Relaxed surfaces of BaSbTe3 (P212121)

Miller indices refer to the conventional cell with roughly a = 18.3 Å, b = 4.6 Å, c = 17.1 Å. A slab's termination, or an adsorbate's site, needn't be the most stable one. Unless it was free, the lattice is the bulk crystal's, which may come from another functional.

A (010) slab (24 Ba, 24 Sb and 72 Te atoms), relaxed in r2SCAN:
120
Lattice="17.2377 0 0 0 18.2136 0 0 0 32.2694" pbc="T T F"
Te 9.247 0.548 7.738
Te 7.193 4.986 7.831
Sb 6.698 17.924 8.264
Sb 4.875 3.638 8.384
Te 1.111 13.156 10.009
Te 6.955 15.763 10.011
Te 16.756 17.707 10.012
Ba 9.113 3.167 10.136
Te 10.161 6.872 10.079
Ba 10.294 16.563 10.163
Te 12.752 0.701 10.34
Te 5.8 1.665 10.269
Te 3.713 5.424 10.251
Te 11.495 10.873 10.325
Sb 3.417 14.58 10.256
Ba 6.7 7.321 10.371
Te 4.711 10.592 10.368
Ba 8.126 12.132 10.353
Sb 2.071 0.257 10.584
Te 13.459 14.714 10.632
Te 4.967 12.796 12.001
Sb 10.773 8.632 12.108
Ba 15.449 1.589 12.413
Sb 12.303 12.681 12.375
Ba 16.655 15.054 12.365
Te 2.938 16.4 12.426
Te 13.082 17.075 12.369
Te 1.703 2.29 12.544
Ba 0.682 6.017 12.473
Te 9.11 0.547 12.603
Te 14.353 7.346 12.591
Te 8.123 9.601 12.632
Ba 1.857 10.92 12.574
Te 15.535 11.408 12.556
Te 9.753 14.048 12.601
Sb 4.871 3.673 12.654
Te 7.43 4.937 12.702
Te 4.101 7.982 12.949
Te 12.292 3.548 12.99
Sb 6.486 17.761 13.043
Te 3.596 5.619 14.482
Sb 13.635 5.569 14.638
Sb 15.065 9.56 14.594
Te 12.686 1.303 14.715
Te 16.155 4.172 14.723
Te 5.618 1.681 14.813
Te 0.512 8.571 14.794
Te 16.75 17.66 14.816
Te 1.193 13.283 14.948
Ba 8.016 12.169 15.022
Ba 10.418 16.578 14.969
Sb 2.169 0.515 15.076
Ba 9.258 3.089 15.058
Ba 6.87 7.414 15.144
Te 4.559 10.237 15.104
Te 11.584 10.799 15.1
Te 6.959 15.855 15.084
Te 10.404 6.699 15.164
Te 13.599 14.777 15.222
Sb 3.725 14.546 15.326
Sb 12.343 12.774 16.943
Te 4.981 12.544 17.047
Ba 15.489 1.693 17.125
Te 1.785 2.408 17.105
Ba 0.639 6.017 17.211
Sb 10.788 8.592 17.193
Te 15.578 11.465 17.185
Ba 16.635 15.152 17.247
Te 2.965 16.521 17.169
Te 13.178 17.083 17.165
Ba 1.799 10.743 17.3
Te 9.812 14.037 17.321
Te 9.131 0.536 17.476
Te 7.536 4.935 17.546
Te 14.237 7.425 17.456
Te 8.131 9.661 17.453
Sb 5.016 3.538 17.631
Te 4.067 7.803 17.554
Sb 6.446 17.76 17.675
Te 12.215 3.488 17.787
Sb 15.105 9.559 19.226
Te 12.72 1.125 19.321
Te 3.673 5.559 19.279
Te 16.049 4.169 19.567
Sb 13.49 5.433 19.615
Te 16.742 17.72 19.637
Te 5.734 1.761 19.678
Te 10.322 6.816 19.725
Te 0.492 8.559 19.666
Te 1.134 13.273 19.668
Te 6.916 15.912 19.713
Ba 10.476 16.4 19.695
Ba 9.301 3.09 19.796
Te 11.557 10.92 19.844
Ba 6.83 7.517 19.856
Te 4.463 10.245 19.9
Ba 8.036 12.266 19.904
Sb 3.684 14.639 19.895
Sb 2.155 0.474 20.161
Te 13.586 14.525 20.268
Te 4.84 12.606 21.637
Sb 10.69 8.85 21.686
Ba 15.319 1.786 21.898
Te 4.133 8.406 21.929
Ba 16.745 15.188 21.916
Te 2.876 16.448 21.945
Te 13.33 16.729 21.902
Te 12.332 3.683 22.019
Te 14.419 7.442 22.001
Sb 12.036 12.741 22.013
Ba 0.494 5.94 22.133
Ba 1.676 10.758 22.106
Te 1.542 2.235 22.19
Te 8.137 9.614 22.258
Te 15.574 11.558 22.259
Te 9.729 14.165 22.261
Sb 13.494 5.469 23.885
Sb 15.317 9.397 24.005
Te 15.812 4.121 24.439
Te 0.628 8.559 24.531

A (001) slab (8 Ba, 8 Sb and 24 Te atoms), relaxed in r2SCAN with the first 24 atoms held:
40
Lattice="4.6975 0 0 0 18.2136 0 0 0 34.382" pbc="T T F"
Ba 3.472 6.042 12.224
Te 1.188 8.615 12.413
Te 1.16 17.722 13.35
Ba 3.574 15.149 13.539
Te 1.11 4.201 14.033
Te 3.605 11.471 14.626
Ba 3.443 1.714 14.696
Sb 0.999 9.598 15.083
Te 3.706 7.41 15.92
Te 1.551 14.698 16.519
Sb 1.009 5.482 16.597
Te 3.307 17.088 16.959
Te 0.958 1.125 17.423
Sb 3.358 12.731 17.785
Te 3.899 3.515 17.863
Te 1.357 10.804 18.462
Sb 3.348 8.616 19.299
Ba 1.094 16.5 19.686
Te 1.257 6.743 19.757
Te 3.459 14.012 20.349
Ba 1.225 3.064 20.843
Te 3.509 0.491 21.032
Te 3.537 9.598 21.969
Ba 1.123 12.171 22.158
Te 3.054 12.789 7.997
Te 1.574 10.489 8.286
Sb 1.328 14.623 9.347
Te 3.27 16.633 9.886
Sb 1.38 0.552 10.741
Ba 3.674 10.882 10.91
Te 3.348 2.528 11.159
Te 1.244 13.295 11.824
Te 3.592 4.918 22.558
Te 0.999 15.686 23.223
Ba 1.325 7.332 23.472
Sb 3.729 17.661 23.641
Te 0.921 1.58 24.496
Sb 3.677 3.59 25.035
Te 3.923 7.725 26.096
Te 0.705 5.425 26.386
